Relaxed structures from a DFT study of Y in place of Hf paired with a vacancy of O at the 180° domain wall on (010) in polar orthorhombic (Pca21) Hf0.5Zr0.5O2

They can include metastable forms and reference structures, such as a clean host or a free molecule. Learned potentials proposed many of the starting structures, and made any amorphous part.

The defect with the wall at one place (Hf35O143YZr36, charge +1), relaxed in r2SCAN+rVV10:
215
Lattice="5.0629 5.2509 0 -5.0629 5.2509 0 -0.0001 0.0004 45.5355" pbc="T T T"
O 1.211 3.775 -0.004
O -1.298 4.096 0.028
O 3.764 4.096 0.028
O -3.863 6.321 0.025
O 1.2 6.321 0.024
O 1.211 9.026 -0.004
Hf -0.003 2.555 1.205
Zr -2.493 5.347 1.228
Zr 2.57 5.348 1.228
Hf -0.003 7.806 1.205
O 1.73 1.961 2.239
O 1.73 7.212 2.239
O -0.798 6.059 2.278
O 4.265 6.059 2.278
O -0.861 3.463 2.809
O -0.861 8.714 2.809
O -3.394 4.554 2.857
O 1.669 4.554 2.857
Zr -2.587 2.801 3.876
Zr 2.476 2.802 3.876
Hf -0.058 5.135 3.895
Hf -0.058 10.386 3.895
O -1.303 1.456 4.899
O -3.849 6.486 4.896
O 1.213 6.487 4.896
O -1.303 6.707 4.899
O 1.226 3.868 5.262
O -1.289 4.073 5.261
O 3.774 4.073 5.261
O 1.226 9.119 5.262
Hf -0.04 2.497 6.236
Zr -2.57 5.441 6.24
Zr 2.493 5.441 6.24
Hf -0.04 7.748 6.235
O 1.781 1.982 7.234
O 1.781 7.234 7.234
O -0.739 6.006 7.26
O 4.324 6.006 7.261
O -0.732 3.376 7.942
O -0.731 8.627 7.942
O -3.273 4.613 7.969
O 1.79 4.613 7.969
Zr -2.568 2.822 8.918
Zr 2.496 2.822 8.917
Hf -0.037 5.117 8.926
Hf -0.036 10.368 8.927
O -1.298 1.433 9.923
O -3.845 6.51 9.922
O 1.218 6.511 9.919
O -1.299 6.684 9.922
O 1.236 3.881 10.317
O -1.28 4.06 10.317
O 3.783 4.062 10.317
O 1.236 9.133 10.319
Hf -0.034 2.493 11.257
Zr -2.563 5.447 11.264
Zr 2.496 5.447 11.261
Hf -0.035 7.743 11.259
O -0.735 0.762 12.3
O 1.791 1.981 12.268
O -0.722 6.003 12.288
O 1.793 7.235 12.267
O -0.704 3.37 12.985
O -3.243 4.616 13.01
O 1.816 4.62 13.005
O -0.705 8.621 12.981
Zr -2.535 2.818 13.94
Zr 2.515 2.826 13.943
Hf -0.016 10.369 13.948
Hf -0.012 5.117 13.952
O -1.283 6.684 14.95
O -1.271 1.442 14.991
O -3.836 6.504 14.96
O 1.241 6.505 14.962
O 1.258 3.87 15.342
O 3.81 4.081 15.35
O 1.265 9.125 15.344
O -1.25 4.068 15.36
Hf -0.014 2.505 16.301
Zr -2.556 5.438 16.28
Zr 2.514 5.453 16.307
Hf -0.009 7.753 16.272
O 1.777 1.945 17.303
O -0.772 6.044 17.334
O 1.772 7.223 17.343
O -0.794 0.823 17.458
O -0.693 3.367 18.038
O -3.212 4.574 18.04
O 1.782 4.585 17.981
O -0.688 8.654 17.964
Zr 2.596 2.809 18.921
Hf -0.013 5.161 18.94
Zr -2.478 2.786 19.013
Hf 0.073 10.367 18.999
O -3.781 6.524 20.008
O 1.284 6.453 19.977
O -1.224 6.769 20.037
O 1.307 3.869 20.286
O 3.824 4.157 20.299
O -1.241 1.481 20.429
O -1.219 4.163 20.353
O 1.287 9.061 20.361
Zr 2.403 5.338 21.308
Hf 0.089 2.7 21.378
Zr -2.557 5.428 21.381
Hf 0.003 7.762 21.413
O -0.857 6.072 22.445
O 1.731 7.026 22.435
O 1.425 1.688 22.556
O -1.013 8.83 22.817
O -3.291 4.39 22.942
O 1.525 4.393 22.893
O -0.851 3.255 23.034
Zr -2.61 2.773 24.122
Zr 2.458 2.787 24.127
Hf -0.085 5.108 24.105
Y 0.047 10.407 24.111
O -1.254 6.709 25.047
O -1.303 1.477 25.101
O 1.222 6.422 25.073
O -3.749 6.533 25.222
O 1.17 3.847 25.384
O 3.687 4.001 25.442
O -1.331 4.096 25.407
O 1.213 9.079 25.459
Hf -0.063 2.509 26.486
Zr -2.57 5.412 26.539
Zr 2.477 5.401 26.482
Hf -0.079 7.765 26.473
O 4.18 6.082 27.536
O 1.649 7.166 27.489
O 1.608 1.904 27.591
O -0.881 6.106 27.552
O -0.873 3.466 28.041
O -3.385 4.564 28.119
O 1.665 4.558 28.076
O -0.837 8.698 28.074
Zr -2.539 2.718 29.136
Zr 2.553 2.725 29.16
Hf -0.026 5.177 29.168
Hf -0.029 10.45 29.171
O -1.293 1.491 30.299
O 1.16 3.699 30.328
O 1.217 6.393 30.337
O -1.294 6.727 30.325
O 1.158 8.945 30.338
O -1.352 4.178 30.366
O 3.712 4.197 30.378
O -3.857 6.393 30.387
Hf -0.122 2.678 31.578
Zr -2.697 5.142 31.616
Zr 2.352 5.156 31.619
Hf -0.127 7.941 31.587
O -1.84 3.289 32.59
O 0.683 4.415 32.635
O -1.847 8.546 32.592
O 0.692 9.663 32.647
O 0.789 1.754 33.139
O 0.804 6.991 33.116
O -1.735 5.964 33.183
O 3.333 5.964 33.178
Zr 2.487 7.694 34.248
Hf -0.042 0.107 34.271
Hf -0.044 5.355 34.269
Zr -2.579 7.693 34.25
O 1.19 3.778 35.248
O -1.327 4.016 35.243
O 3.736 4.017 35.244
O 1.191 9.027 35.25
O -1.316 1.38 35.6
O -3.862 6.417 35.603
O 1.2 6.417 35.594
O -1.315 6.63 35.6
Hf -0.059 2.744 36.613
Zr -2.591 5.054 36.621
Zr 2.47 5.055 36.619
Hf -0.059 7.995 36.612
O -1.867 3.266 37.59
O 0.653 4.484 37.615
O -1.868 8.517 37.589
O 0.654 9.735 37.617
O 0.661 1.856 38.279
O -1.86 5.894 38.304
O 3.203 5.894 38.304
O 0.662 7.105 38.276
Hf -0.053 0.119 39.3
Hf -0.053 5.37 39.3
Zr -2.586 7.682 39.294
Zr 2.477 7.681 39.294
O 1.199 3.793 40.293
O -1.316 4.006 40.291
O 3.747 4.006 40.291
O 1.199 9.044 40.293
O -1.313 1.388 40.65
O -3.859 6.408 40.647
O 1.203 6.408 40.646
O -1.313 6.639 40.649
Hf -0.037 2.733 41.642
Hf -0.037 7.984 41.642
Zr -2.57 5.069 41.661
Zr 2.493 5.069 41.662
O -1.748 3.325 42.701
O -1.748 8.576 42.701
O 0.782 4.393 42.752
O 0.782 9.644 42.752
O 0.701 1.803 43.264
O -1.827 5.913 43.306
O 3.236 5.913 43.306
O 0.701 7.054 43.264
Zr 2.386 2.525 44.304
Hf -0.101 5.312 44.33
Hf 4.961 5.312 44.331
Zr 2.386 7.776 44.304
O -1.315 1.551 45.522
O -1.315 6.802 45.522
